Relaxed surfaces of TiGeO4 (Cmmm)

Miller indices refer to the conventional cell with roughly a = 6.5 Å, b = 6.5 Å, c = 2.9 Å. A slab's termination, or an adsorbate's site, needn't be the most stable one. Unless it was free, the lattice is the bulk crystal's, which may come from another functional.

A (010) slab (5 Ge, 20 O and 5 Ti atoms), relaxed in r2SCAN+rVV10:
30
Lattice="2.8918 0 0 0 6.3662 0 0 0 29.9425" pbc="T T F"
O 0 0 7.28
Ge 1.446 0 8.345
O 1.446 1.962 8.448
O 1.446 4.404 8.448
Ti 0 3.183 8.732
O 0 0 9.759
O 0 3.183 10.564
Ti 0 0 11.663
O 1.446 1.299 11.746
O 1.446 5.067 11.746
Ge 1.446 3.183 11.838
O 0 3.183 12.994
O 0 0 13.74
Ge 1.446 0 14.971
O 1.446 1.922 14.971
Ti 0 3.183 14.971
O 1.446 4.444 14.971
O 0 0 16.203
O 0 3.183 16.949
Ge 1.446 3.183 18.105
O 1.446 1.299 18.197
O 1.446 5.067 18.197
Ti 0 0 18.28
O 0 3.183 19.378
O 0 0 20.184
Ti 0 3.183 21.21
O 1.446 1.962 21.495
O 1.446 4.404 21.495
Ge 1.446 0 21.598
O 0 0 22.662

A (010) slab (7 Ge, 28 O and 7 Ti atoms), relaxed in r2SCAN+rVV10 with the first 8 atoms held:
42
Lattice="2.8918 0 0 0 6.3662 0 0 0 36.3444" pbc="T T F"
O 0 0 16.191
O 0 3.183 16.953
Ti 0 0 18.172
O 1.446 1.276 18.172
Ge 1.446 3.183 18.172
O 1.446 5.09 18.172
O 0 3.183 19.392
O 0 0 20.154
O 0 0 7.268
Ge 1.446 0 8.33
O 1.446 1.961 8.446
O 1.446 4.405 8.446
Ti 0 3.183 8.74
O 0 0 9.747
O 0 3.183 10.569
Ti 0 0 11.638
O 1.446 1.296 11.74
O 1.446 5.07 11.74
Ge 1.446 3.183 11.854
O 0 3.183 13.003
O 0 0 13.731
Ge 1.446 0 14.935
O 1.446 1.916 14.972
Ti 0 3.183 15.013
O 1.446 4.451 14.972
Ti 0 3.183 21.332
Ge 1.446 0 21.41
O 1.446 1.916 21.372
O 1.446 4.451 21.372
O 0 0 22.614
O 0 3.183 23.341
Ge 1.446 3.183 24.49
O 1.446 1.296 24.604
O 1.446 5.07 24.604
Ti 0 0 24.706
O 0 3.183 25.776
O 0 0 26.597
Ti 0 3.183 27.605
O 1.446 1.961 27.899
O 1.446 4.405 27.899
Ge 1.446 0 28.014
O 0 0 29.076
